Relaxed point defects in Sr2La2O5 (Cmcm)

Each is one defect in a periodic cell, named by the atoms that it adds and removes. Nearby atoms may have rearranged, and its site needn't be the most stable one. Unless it was free, the lattice is the bulk crystal's, which may come from another functional.

One O vacancy (La20O49Sr20, charge +2), loosely relaxed in r2SCAN:
89
Lattice="-8.8375 -5.9699 0 8.8375 -5.9699 0 0 0 14.9179" pbc="T T T"
Sr -5.29 -5.972 0.034
Sr -1.76 -5.977 -0.001
Sr 1.76 -5.978 0
Sr 5.292 -5.972 0.036
O -3.516 -4.184 0.647
O -0.001 -4.164 0.594
O 3.517 -4.185 0.647
O -1.754 -10.18 0.663
O 1.755 -10.181 0.661
La -3.528 -8.801 1.727
La 0.002 -8.811 1.743
La 3.529 -8.802 1.725
La 1.763 -2.855 1.717
La -1.763 -2.849 1.719
O 0.002 -1.225 2.065
O -5.33 -7.231 2.156
O -1.774 -7.209 2.159
O 1.776 -7.209 2.159
O 5.327 -7.231 2.157
Sr -7.077 -5.842 3.638
Sr 7.077 -5.842 3.638
Sr 0 -5.853 3.733
Sr -3.54 -5.848 3.738
Sr 3.539 -5.848 3.741
O -5.314 -4.095 3.744
O -1.768 -4.091 3.702
O 1.765 -4.091 3.704
O 5.311 -4.096 3.744
O -0.001 -10.063 3.773
O -5.259 -7.229 5.341
O -1.763 -7.229 5.332
O 1.761 -7.228 5.332
O 5.255 -7.229 5.342
O -0.001 -1.222 5.256
La -3.534 -8.819 5.716
La 3.529 -8.819 5.717
La -1.787 -2.838 5.697
La 1.784 -2.839 5.697
La -0.002 -8.791 5.762
O -3.537 -4.185 6.808
O -0.001 -4.178 6.773
O 3.535 -4.185 6.807
O -1.731 -10.17 6.934
O 1.73 -10.17 6.939
Sr 0 -0.048 7.281
Sr -1.751 -5.928 7.427
Sr 1.75 -5.93 7.429
Sr -5.298 -5.964 7.496
Sr 5.298 -5.965 7.497
O -1.74 -1.741 8.068
O 1.742 -1.741 8.074
O -3.492 -7.718 8.198
O 0 -7.749 8.177
O 3.491 -7.719 8.198
La -1.877 -8.994 9.165
La 1.875 -8.993 9.166
La -3.492 -3.159 9.184
La 3.49 -3.158 9.184
La 0 -3.099 9.152
O -5.322 -4.682 9.627
O -1.756 -4.723 9.594
O 1.754 -4.722 9.594
O 5.327 -4.683 9.627
Sr 0 -6.088 11.14
O -5.218 -7.913 11.191
O 5.221 -7.914 11.191
O -1.755 -7.847 11.182
O 1.756 -7.848 11.185
Sr -3.506 -6.096 11.192
Sr 3.505 -6.098 11.192
O 0.001 -1.841 11.15
Sr -6.943 -6.256 11.498
Sr 6.944 -6.254 11.499
O 0.002 -10.674 12.535
O -5.327 -4.765 12.804
O 5.329 -4.765 12.806
O -1.783 -4.746 12.75
O 1.786 -4.749 12.75
La -1.775 -9.08 13.197
La 1.775 -9.081 13.199
La -3.559 -3.177 13.219
La 0.001 -3.171 13.158
La 3.559 -3.177 13.218
O -1.778 -1.676 14.057
O 1.78 -1.678 14.064
O -3.519 -7.753 14.284
O 0 -7.775 14.279
O 3.521 -7.75 14.282
Sr 0 -11.924 14.857

One O vacancy (La20O49Sr20, charge +1, atomic moments summing to 0.3 μB), loosely relaxed in r2SCAN:
89
Lattice="-8.8375 -5.9699 0 8.8375 -5.9699 0 0 0 14.9179" pbc="T T T"
Sr -5.299 -5.972 0.015
Sr -1.766 -5.979 0.001
Sr 1.766 -5.979 0.001
Sr 5.3 -5.971 0.014
O -3.525 -4.192 0.641
O 0 -4.189 0.622
O 3.526 -4.192 0.642
O -1.763 -10.178 0.665
O 1.763 -10.178 0.665
La -3.529 -8.802 1.72
La 0.001 -8.808 1.735
La 3.53 -8.803 1.721
La -1.765 -2.85 1.717
La 1.765 -2.85 1.716
O 5.323 -7.222 2.149
O 0 -1.247 2.114
O -5.323 -7.222 2.15
O -1.773 -7.212 2.156
O 1.774 -7.212 2.155
O -0.002 -10.061 3.749
Sr -7.071 -5.835 3.677
Sr -3.537 -5.839 3.735
Sr 0 -5.844 3.729
Sr 3.535 -5.839 3.736
Sr 7.07 -5.835 3.677
O -5.306 -4.09 3.731
O -1.768 -4.088 3.708
O 1.766 -4.087 3.708
O 5.302 -4.09 3.73
O -5.279 -7.208 5.32
O -1.763 -7.213 5.319
O 1.761 -7.213 5.319
O 5.277 -7.206 5.32
O -0.002 -1.217 5.288
La -3.536 -8.806 5.712
La -0.001 -8.798 5.746
La 3.536 -8.805 5.712
La -1.776 -2.825 5.711
La 1.773 -2.826 5.712
O -3.537 -4.193 6.797
O -0.002 -4.194 6.775
O 3.535 -4.192 6.797
O -1.761 -10.157 6.868
O 1.76 -10.157 6.867
Sr -1.759 -5.942 7.437
Sr 1.758 -5.941 7.437
Sr 0 -0.016 7.375
Sr -5.302 -5.965 7.48
Sr 5.302 -5.966 7.482
O 0 -7.746 8.148
O -1.753 -1.772 8.062
O 1.752 -1.772 8.061
O -3.508 -7.739 8.158
O 3.507 -7.739 8.157
La -1.837 -9.035 9.18
La 1.835 -9.035 9.179
La -3.494 -3.149 9.182
La 0 -3.107 9.172
La 3.492 -3.148 9.184
O -5.288 -4.685 9.611
O -1.748 -4.73 9.599
O 1.748 -4.731 9.598
O 5.285 -4.684 9.611
O -5.261 -7.879 11.188
O -1.762 -7.855 11.186
O 1.764 -7.856 11.186
O 5.263 -7.88 11.188
Sr -3.52 -6.098 11.187
Sr 0.001 -6.101 11.153
Sr 3.52 -6.098 11.188
O 0.001 -1.889 11.195
Sr -7.004 -6.194 11.39
Sr 7.006 -6.195 11.392
O 0.001 -10.702 12.709
O -5.327 -4.75 12.783
O 5.328 -4.75 12.783
O -1.787 -4.749 12.757
O 1.789 -4.75 12.757
La -1.767 -9.091 13.206
La 1.767 -9.091 13.207
La -3.547 -3.158 13.205
La 0.001 -3.174 13.186
La 3.547 -3.158 13.204
O -1.772 -1.719 14.144
O 1.774 -1.72 14.147
O 0.001 -7.758 14.278
O -3.528 -7.749 14.277
O 3.529 -7.75 14.278
Sr 0.001 -11.937 14.903

One Sr vacancy (La20O50Sr19, charge -2), loosely relaxed in r2SCAN:
89
Lattice="-8.8375 -5.9699 0 8.8375 -5.9699 0 0 0 14.9179" pbc="T T T"
Sr -0.002 -11.895 0.026
O -0.001 -4.163 0.528
O -3.504 -4.219 0.581
O 3.5 -4.218 0.583
O -1.764 -10.157 0.654
O 1.759 -10.157 0.655
La -3.592 -8.87 1.741
La 3.59 -8.87 1.74
La -1.744 -2.841 1.713
La 1.74 -2.842 1.716
La -0.002 -8.66 1.804
O -1.937 -7.296 2.062
O 1.933 -7.298 2.061
O -5.345 -7.227 2.103
O 5.341 -7.227 2.103
O -0.003 -1.227 2.143
O -0.002 -10.028 3.728
Sr -7.031 -5.86 3.729
Sr -3.304 -5.88 3.727
Sr 3.3 -5.881 3.724
Sr 7.028 -5.858 3.727
O -5.29 -4.15 3.729
O 5.284 -4.151 3.729
O -2.008 -3.868 3.724
O 2.003 -3.868 3.728
O -0.003 -1.228 5.312
O -1.939 -7.296 5.396
O 1.936 -7.296 5.396
O -5.343 -7.226 5.353
O 5.34 -7.225 5.352
La -3.594 -8.87 5.717
La 3.592 -8.87 5.717
La -0.001 -8.657 5.652
La -1.747 -2.843 5.738
La 1.741 -2.84 5.741
O -1.763 -10.156 6.802
O 1.76 -10.156 6.802
O -3.504 -4.222 6.874
O -0.001 -4.161 6.929
O 3.5 -4.221 6.873
Sr -0.001 -11.897 7.428
Sr -5.302 -5.986 7.471
Sr -1.769 -5.969 7.463
Sr 1.767 -5.972 7.463
Sr 5.3 -5.986 7.471
O -0.002 -7.723 8.09
O -3.555 -7.732 8.188
O 3.554 -7.732 8.188
O -1.77 -1.737 8.165
O 1.769 -1.737 8.167
La -1.768 -9.108 9.157
La 1.765 -9.108 9.156
La -3.525 -3.152 9.191
La 3.524 -3.151 9.192
La -0.002 -3.124 9.183
O 0 -10.699 9.606
O -1.766 -4.753 9.633
O 1.765 -4.753 9.632
O -5.315 -4.727 9.618
O 5.313 -4.728 9.618
O -5.312 -7.853 11.187
O -1.755 -7.876 11.189
O 1.755 -7.877 11.189
O 5.312 -7.853 11.186
Sr -7.07 -6.102 11.189
Sr -3.525 -6.141 11.187
Sr 0 -6.105 11.186
Sr 3.524 -6.142 11.188
Sr 7.068 -6.1 11.188
O -0.001 -1.861 11.188
O -1.765 -4.754 12.742
O 1.763 -4.755 12.743
O -0.001 -10.697 12.767
O -5.315 -4.726 12.756
O 5.311 -4.727 12.757
La -1.769 -9.11 13.22
La 1.765 -9.109 13.221
La -3.525 -3.151 13.182
La 3.521 -3.151 13.181
La -0.001 -3.124 13.193
O -3.557 -7.733 14.187
O 3.554 -7.733 14.186
O -1.77 -1.737 14.209
O 1.768 -1.737 14.211
O -0.002 -7.721 14.285
Sr -5.302 -5.985 14.903
Sr -1.771 -5.97 14.914
Sr 1.768 -5.971 14.914
Sr 5.299 -5.986 14.903

One Sr vacancy (La20O50Sr19, charge -1, atomic moments summing to 0.9 μB), relaxed in r2SCAN:
89
Lattice="-8.8375 -5.9699 0 8.8375 -5.9699 0 0 0 14.9179" pbc="T T T"
Sr -0.003 -11.895 0.029
O -0.003 -4.156 0.523
O -3.503 -4.216 0.588
O 3.498 -4.218 0.586
O -1.761 -10.159 0.662
O 1.755 -10.161 0.661
La -3.587 -8.875 1.733
La 3.578 -8.876 1.734
La -1.746 -2.84 1.706
La 1.742 -2.838 1.704
La -0.002 -8.663 1.801
O -1.943 -7.291 2.064
O 1.94 -7.29 2.064
O -5.349 -7.229 2.108
O 5.342 -7.23 2.112
O -0.004 -1.23 2.164
O -0.001 -10.023 3.729
Sr -3.306 -5.875 3.727
Sr 3.31 -5.876 3.727
Sr -7.025 -5.842 3.727
Sr 7.025 -5.841 3.727
O -5.277 -4.146 3.729
O 5.275 -4.146 3.727
O -1.999 -3.852 3.726
O 2 -3.855 3.726
O -5.348 -7.228 5.348
O 5.345 -7.229 5.345
O -0.002 -1.229 5.293
O -1.944 -7.29 5.393
O 1.942 -7.291 5.392
La -3.587 -8.876 5.722
La 3.582 -8.875 5.724
La -0.002 -8.661 5.657
La -1.744 -2.842 5.748
La 1.743 -2.839 5.749
O -1.76 -10.16 6.794
O 1.757 -10.161 6.792
O -3.502 -4.217 6.868
O -0.001 -4.155 6.936
O 3.498 -4.219 6.871
Sr -0.002 -11.894 7.428
Sr -5.3 -5.986 7.471
Sr -1.77 -5.975 7.464
Sr 1.767 -5.976 7.463
Sr 5.3 -5.986 7.47
O -0.002 -7.722 8.083
O -1.769 -1.749 8.145
O 1.767 -1.749 8.144
O -3.556 -7.737 8.181
O 3.556 -7.735 8.179
La -1.765 -9.108 9.156
La 1.765 -9.107 9.151
La -3.535 -3.146 9.196
La 0 -3.12 9.188
La 3.532 -3.146 9.198
O 0.001 -10.703 9.601
O -1.765 -4.754 9.635
O 1.764 -4.756 9.636
O -5.315 -4.729 9.616
O 5.313 -4.731 9.615
O -5.319 -7.854 11.188
O -1.758 -7.882 11.187
O 1.756 -7.884 11.186
O 5.318 -7.855 11.187
Sr -7.068 -6.094 11.188
Sr -3.528 -6.148 11.187
Sr -0.002 -6.117 11.188
Sr 3.525 -6.149 11.188
Sr 7.068 -6.093 11.188
O 0 -1.862 11.188
O -1.766 -4.753 12.739
O 1.763 -4.754 12.738
O -0.001 -10.702 12.774
O -5.316 -4.729 12.759
O 5.31 -4.73 12.76
La -1.768 -9.108 13.22
La 1.764 -9.106 13.221
La -3.536 -3.144 13.179
La -0.002 -3.119 13.19
La 3.53 -3.145 13.179
O -3.557 -7.736 14.194
O 3.554 -7.735 14.196
O -1.77 -1.748 14.229
O 1.766 -1.747 14.23
O -0.003 -7.723 14.292
Sr -5.302 -5.986 14.905
Sr -1.772 -5.974 14.911
Sr 1.766 -5.974 14.91
Sr 5.299 -5.986 14.905

One La vacancy (La19O50Sr20, charge -3), loosely relaxed in r2SCAN:
89
Lattice="-8.8375 -5.9699 0 8.8375 -5.9699 0 0 0 14.9179" pbc="T T T"
Sr -5.235 -5.965 0.015
Sr 5.242 -5.962 0.014
Sr 0.002 -11.72 0.2
O -1.929 -10.222 0.477
O 1.936 -10.223 0.475
O -3.539 -4.137 0.607
O 3.544 -4.137 0.61
O 0.003 -4.193 0.662
La -3.264 -8.762 1.722
La 3.27 -8.764 1.724
La -1.832 -2.825 1.733
La 1.836 -2.825 1.733
O 1.997 -6.912 2.149
O -5.281 -7.233 2.162
O 5.284 -7.233 2.16
O -1.992 -6.912 2.15
O 0.001 -1.247 2.19
Sr 0.005 -5.995 3.447
Sr -3.54 -5.811 3.703
Sr 3.549 -5.812 3.701
O -5.343 -4.071 3.735
O -1.748 -4.08 3.749
O 1.751 -4.082 3.749
O 5.346 -4.07 3.732
Sr -7.069 -5.873 3.766
Sr 7.075 -5.872 3.765
O 0.002 -10.3 4.057
O -5.35 -7.248 5.341
O -1.811 -7.233 5.307
O 1.804 -7.232 5.305
O 5.346 -7.246 5.339
O -0.002 -1.35 5.362
La -3.537 -8.808 5.719
La -0.001 -8.828 5.663
La 3.535 -8.804 5.719
La -1.756 -2.901 5.749
La 1.753 -2.903 5.75
O -3.544 -4.24 6.812
O 3.541 -4.24 6.814
O -1.805 -10.189 6.851
O 1.804 -10.188 6.85
O -0.002 -4.231 6.906
Sr 0.001 -0.02 7.432
Sr -5.309 -5.99 7.466
Sr -1.764 -6.003 7.47
Sr 1.761 -6.003 7.47
Sr 5.308 -5.99 7.465
O -0.001 -7.768 8.111
O -3.539 -7.744 8.106
O 3.538 -7.743 8.105
O -1.756 -1.788 8.155
O 1.756 -1.789 8.156
La -1.771 -9.13 9.166
La 1.768 -9.13 9.164
La -0.001 -3.205 9.241
La -3.544 -3.14 9.195
La 3.541 -3.142 9.197
O -0.001 -10.728 9.611
O -5.303 -4.755 9.606
O 5.302 -4.755 9.605
O -1.827 -4.735 9.604
O 1.823 -4.736 9.605
O -1.828 -7.89 11.141
O 1.833 -7.891 11.14
O -5.312 -7.851 11.182
O 5.316 -7.85 11.181
Sr -7.064 -6.109 11.224
Sr -3.541 -6.102 11.194
Sr 3.544 -6.102 11.197
Sr 7.068 -6.108 11.226
O 0.002 -1.871 11.196
Sr 0.003 -6.22 11.423
O -5.247 -4.752 12.715
O 5.254 -4.751 12.714
O 0.003 -10.727 12.784
O -1.768 -4.659 12.753
O 1.775 -4.657 12.753
La -1.754 -9.119 13.219
La 1.76 -9.118 13.218
La -3.543 -3.127 13.233
La 3.55 -3.127 13.235
La 0.003 -3.042 13.256
O 0.003 -7.463 13.692
O -3.467 -7.708 14.219
O 3.473 -7.708 14.219
O -1.778 -1.735 14.271
O 1.783 -1.736 14.272
Sr -1.725 -5.955 14.879
Sr 1.731 -5.956 14.877

One La vacancy (La19O50Sr20, charge -2, atomic moments summing to 0.9 μB), loosely relaxed in r2SCAN:
89
Lattice="-8.8375 -5.9699 0 8.8375 -5.9699 0 0 0 14.9179" pbc="T T T"
Sr -5.238 -5.965 0.015
Sr 5.241 -5.965 0.012
Sr 0.005 -11.723 0.193
O -1.929 -10.223 0.484
O 1.935 -10.219 0.482
O -3.542 -4.135 0.62
O 3.549 -4.136 0.622
O 0.002 -4.194 0.674
La -3.283 -8.778 1.711
La 3.287 -8.777 1.714
La -1.827 -2.829 1.731
La 1.834 -2.829 1.728
O -5.278 -7.235 2.167
O 5.285 -7.232 2.165
O -1.999 -6.91 2.157
O 2.002 -6.912 2.155
O 0.002 -1.229 2.202
Sr 0.007 -5.968 3.466
Sr -3.554 -5.791 3.71
Sr 3.555 -5.798 3.709
O -5.361 -4.069 3.732
O 1.751 -4.079 3.75
O 5.359 -4.071 3.729
Sr -7.051 -5.894 3.78
Sr 7.054 -5.895 3.782
O -1.746 -4.081 3.752
O 0.001 -10.274 4.011
O -5.348 -7.241 5.337
O -1.787 -7.241 5.287
O 1.783 -7.241 5.29
O 5.345 -7.24 5.336
O -0.001 -1.323 5.361
La -3.546 -8.813 5.719
La -0.002 -8.82 5.682
La 3.543 -8.81 5.72
La -1.751 -2.896 5.755
La 1.748 -2.898 5.755
O -1.792 -10.191 6.823
O 1.789 -10.192 6.822
O -3.544 -4.244 6.797
O 3.541 -4.243 6.799
O -0.001 -4.235 6.898
Sr -5.311 -5.99 7.47
Sr -1.767 -6.001 7.468
Sr 1.764 -6.003 7.467
Sr 5.31 -5.991 7.468
Sr -0.001 -0.032 7.459
O -3.537 -7.752 8.09
O -0.002 -7.785 8.063
O 3.536 -7.751 8.092
O -1.76 -1.797 8.151
O 1.759 -1.798 8.15
La -1.769 -9.133 9.166
La 1.766 -9.134 9.164
La -0.002 -3.211 9.242
La -3.543 -3.146 9.197
La 3.54 -3.144 9.2
O -0.002 -10.723 9.613
O -5.313 -4.754 9.605
O 5.309 -4.755 9.604
O -1.828 -4.742 9.602
O 1.826 -4.742 9.603
O -1.825 -7.89 11.138
O 1.832 -7.891 11.135
O -5.309 -7.851 11.182
O 5.315 -7.851 11.179
Sr -7.067 -6.108 11.225
Sr -3.54 -6.098 11.194
Sr 3.545 -6.098 11.197
Sr 7.071 -6.108 11.226
O 0.002 -1.877 11.198
Sr 0.004 -6.219 11.434
O -5.247 -4.749 12.719
O 5.256 -4.749 12.718
O 0.004 -10.722 12.791
O -1.768 -4.658 12.769
O 1.776 -4.658 12.769
La -1.752 -9.113 13.216
La 1.759 -9.114 13.213
La -3.55 -3.116 13.23
La 3.557 -3.119 13.232
La 0.004 -3.028 13.263
O 0.004 -7.459 13.703
O -3.465 -7.709 14.229
O 3.471 -7.709 14.229
O -1.78 -1.739 14.283
O 1.788 -1.74 14.281
Sr -1.724 -5.954 14.877
Sr 1.729 -5.955 14.879

One interstitial O atom (La20O51Sr20, charge -2), loosely relaxed in r2SCAN:
91
Lattice="-8.8375 -5.9699 0 8.8375 -5.9699 0 0 0 14.9179" pbc="T T T"
Sr 1.823 -5.957 0.1
Sr 5.298 -5.947 0.108
O 3.585 -2.575 0.229
O -1.827 -10.101 0.659
O 1.784 -10.149 0.704
O -3.49 -4.179 0.7
O 0.118 -4.134 0.657
O 3.547 -4.844 1.462
La -3.596 -8.846 1.815
La -0.035 -8.793 1.752
La 3.569 -8.821 1.762
La 1.905 -2.886 1.8
La -1.665 -2.818 1.752
O -1.811 -7.186 2.147
O 0.115 -1.225 2.141
O 1.704 -7.299 2.225
O 5.438 -7.289 2.226
O -5.272 -7.035 2.428
Sr 3.538 -5.799 3.641
Sr -7.045 -5.815 3.74
O -0.032 -10.052 3.769
Sr -3.544 -5.805 3.759
Sr 0.002 -5.844 3.805
Sr 7.065 -5.843 3.81
O -1.733 -4.076 3.769
O 1.731 -4.065 3.827
O 5.342 -4.061 3.836
O -5.3 -4.02 3.809
O -1.782 -7.187 5.341
O -0.072 -1.224 5.345
O -5.351 -7.192 5.434
O 1.688 -7.212 5.378
O 5.294 -7.214 5.379
La -3.574 -8.758 5.785
La -0.036 -8.811 5.771
La 3.491 -8.754 5.795
La -1.814 -2.843 5.772
La 1.724 -2.795 5.781
O -1.803 -10.175 6.839
O -0.037 -4.204 6.841
O 1.731 -10.155 6.867
O -3.575 -4.187 6.865
O 3.499 -4.178 6.862
Sr -1.801 -5.959 7.504
Sr 1.733 -5.961 7.497
Sr 5.266 -5.96 7.5
Sr 8.803 -5.96 7.505
Sr -5.34 -5.937 7.552
O -3.556 -7.734 8.098
O -0.031 -7.717 8.131
O 1.715 -1.764 8.103
O -1.809 -1.749 8.137
O 3.499 -7.707 8.179
La -1.801 -9.081 9.195
La -0.047 -3.115 9.199
La 3.494 -3.121 9.152
La 1.712 -9.099 9.262
La -3.569 -3.132 9.265
O -0.082 -10.679 9.63
O -1.776 -4.708 9.634
O -5.354 -4.625 9.643
O 1.734 -4.711 9.656
O 5.251 -4.708 9.657
O -1.665 -7.839 11.137
O -5.288 -7.747 11.05
O -0.081 -1.864 11.145
O 1.784 -7.81 11.241
O 5.295 -7.813 11.241
Sr 0.036 -6.054 11.231
Sr 3.541 -6.077 11.241
Sr 7.048 -6.054 11.229
Sr -7.112 -6.118 11.405
Sr -3.461 -6.116 11.409
O 0.012 -10.596 12.776
O 1.823 -4.707 12.817
O 5.324 -4.71 12.816
O -5.266 -4.634 12.833
O -1.702 -4.63 12.774
La 3.571 -3.044 13.016
La -1.76 -9.021 13.202
La 0.06 -3.054 13.204
La 1.798 -9.069 13.261
La -3.492 -3.1 13.265
O -3.312 -7.309 13.653
O 1.612 -1.347 13.66
O 0.025 -7.708 14.316
O 3.568 -7.726 14.334
O -1.731 -1.734 14.317
Sr 0.012 -11.884 14.913
Sr -5.271 -6.073 14.914
Sr -1.719 -5.912 14.914

One interstitial O atom (La20O51Sr20, charge -1, atomic moments summing to 0.9 μB), loosely relaxed in r2SCAN:
91
Lattice="-8.8375 -5.9699 0 8.8375 -5.9699 0 0 0 14.9179" pbc="T T T"
Sr 0.05 -11.89 0.01
Sr -1.727 -5.918 0.012
Sr 1.848 -5.903 0.063
Sr 5.309 -5.887 0.069
O 3.61 -3.482 0.251
O -1.78 -10.106 0.668
O 1.822 -10.131 0.705
O -3.491 -4.157 0.705
O 0.113 -4.142 0.66
O 3.562 -4.949 1.646
La -1.676 -2.805 1.748
La -3.531 -8.855 1.836
La 0.027 -8.777 1.751
La 3.586 -8.731 1.778
La 1.875 -2.893 1.817
O 0.154 -1.235 2.144
O 1.72 -7.253 2.216
O 5.471 -7.252 2.208
O -5.245 -7.164 2.214
O -1.798 -7.197 2.15
Sr -7.053 -5.802 3.705
Sr -3.539 -5.799 3.713
O -0.01 -10.049 3.761
Sr -0.015 -5.839 3.794
Sr 7.069 -5.835 3.796
O -1.76 -4.073 3.759
O -5.298 -4.038 3.769
O 1.694 -4.043 3.833
Sr 3.524 -5.767 3.861
O 5.37 -4.04 3.853
O -5.371 -7.156 5.35
O -1.788 -7.157 5.334
O -0.109 -1.196 5.339
O 1.697 -7.197 5.371
O 5.242 -7.2 5.371
La -0.057 -8.796 5.766
La 3.473 -8.777 5.784
La -3.579 -8.724 5.788
La -1.835 -2.826 5.765
La 1.687 -2.759 5.776
O -1.816 -10.144 6.848
O -0.062 -4.172 6.845
O 3.478 -4.174 6.799
O 1.713 -10.141 6.859
O -3.595 -4.17 6.865
Sr -5.359 -5.926 7.532
Sr -1.812 -5.936 7.506
Sr 1.709 -5.947 7.493
Sr 5.254 -5.945 7.495
Sr 8.777 -5.936 7.507
O -3.574 -7.713 8.082
O -0.056 -7.708 8.136
O -1.824 -1.74 8.142
O 1.695 -1.746 8.087
O 3.482 -7.697 8.176
La 3.472 -3.107 9.122
La -1.832 -9.067 9.207
La 1.697 -9.084 9.246
La -0.063 -3.1 9.212
La -3.597 -3.119 9.252
O -0.102 -10.66 9.646
O 1.719 -4.691 9.631
O 5.216 -4.688 9.634
O -5.379 -4.637 9.645
O -1.804 -4.694 9.652
O -5.285 -7.718 11.011
O -1.709 -7.822 11.184
O 1.775 -7.808 11.234
O 5.304 -7.808 11.235
Sr 3.539 -6.077 11.197
Sr 7.061 -6.05 11.231
Sr 0.028 -6.046 11.231
O -0.032 -1.848 11.191
Sr -7.085 -6.083 11.369
Sr -3.477 -6.082 11.382
O 0.057 -10.611 12.802
O 1.818 -4.691 12.76
O 5.379 -4.69 12.76
O -5.242 -4.624 12.821
O -1.705 -4.649 12.799
La 3.596 -3.021 12.96
La -1.73 -9.038 13.217
La 0.074 -3.072 13.219
La 1.819 -9.038 13.263
La -3.473 -3.065 13.266
O -3.447 -7.439 13.854
O 1.778 -1.478 13.858
O 0.046 -7.678 14.312
O 3.588 -7.682 14.33
O -1.714 -1.706 14.309
Sr -5.255 -5.97 14.911

One interstitial Sr atom (La20O50Sr21, charge +2), loosely relaxed in r2SCAN:
91
Lattice="-8.8375 -5.9699 0 8.8375 -5.9699 0 0 0 14.9179" pbc="T T T"
O 1.761 -10.184 0.517
O -1.746 -10.17 0.617
O -3.568 -4.201 0.616
O -0.006 -4.229 0.626
O 3.528 -4.228 0.624
La -3.537 -8.824 1.673
La -0.045 -8.73 1.662
La 3.567 -8.731 1.662
La -1.779 -2.855 1.673
La 1.76 -2.941 1.653
O -5.288 -7.228 2.01
O -0.031 -1.257 2.007
O -1.773 -7.213 2.126
O 1.761 -7.214 2.105
O 5.294 -7.211 2.126
Sr -7.078 -5.615 2.329
O 0.144 -10.178 3.694
Sr -3.559 -5.838 3.694
Sr -0.014 -5.823 3.699
Sr 3.546 -5.821 3.699
Sr 7.085 -5.838 3.699
O -5.452 -4.206 3.693
O -1.794 -4.078 3.698
O 1.765 -4.104 3.697
O 5.323 -4.075 3.698
Sr -7.065 -5.608 5.063
O -1.763 -7.211 5.274
O 1.774 -7.216 5.293
O 5.31 -7.211 5.274
O -5.282 -7.225 5.393
O -0.009 -1.258 5.392
La -3.526 -8.824 5.727
La -0.038 -8.73 5.733
La 3.583 -8.729 5.735
La -1.766 -2.856 5.726
La 1.771 -2.939 5.738
O -1.737 -10.171 6.778
O -3.555 -4.202 6.78
O 0.005 -4.226 6.778
O 3.539 -4.224 6.78
O 1.772 -10.183 6.877
Sr -1.757 -5.964 7.433
Sr 5.303 -5.965 7.432
Sr 1.772 -5.999 7.462
Sr -5.19 -6.027 7.643
Sr 8.733 -6.027 7.642
O 0.003 -7.754 8.038
O 3.542 -7.754 8.037
O -3.504 -7.764 8.114
O -1.785 -1.796 8.115
O 1.773 -1.765 8.119
La -1.759 -9.094 9.175
La 1.771 -9.112 9.186
La 0.008 -3.179 9.18
La 3.542 -3.176 9.182
La -3.531 -3.128 9.175
O 0.011 -10.682 9.635
O -5.301 -4.712 9.637
O -1.772 -4.743 9.579
O 1.776 -4.747 9.592
O 5.323 -4.743 9.578
O -5.285 -7.865 11.162
O -1.749 -7.843 11.159
O 1.769 -7.832 11.158
O 5.287 -7.845 11.158
Sr -7.07 -6.128 11.151
Sr -3.508 -6.105 11.161
Sr 0.004 -6.11 11.16
Sr 3.533 -6.112 11.163
Sr 7.042 -6.104 11.161
O -0.017 -1.897 11.161
O -0.006 -10.683 12.678
O -5.311 -4.715 12.68
O -1.782 -4.743 12.742
O 1.762 -4.748 12.728
O 5.303 -4.742 12.742
La -1.773 -9.095 13.143
La 1.76 -9.114 13.127
La -0.006 -3.178 13.141
La 3.526 -3.175 13.141
La -3.544 -3.125 13.144
O -3.515 -7.763 14.2
O -1.798 -1.794 14.199
O 1.761 -1.769 14.214
O -0.008 -7.753 14.272
O 3.532 -7.75 14.272
Sr -5.198 -6.03 14.676
Sr 8.719 -6.029 14.672
Sr -1.77 -5.965 14.888
Sr 1.761 -6.003 14.854
Sr 5.294 -5.964 14.888
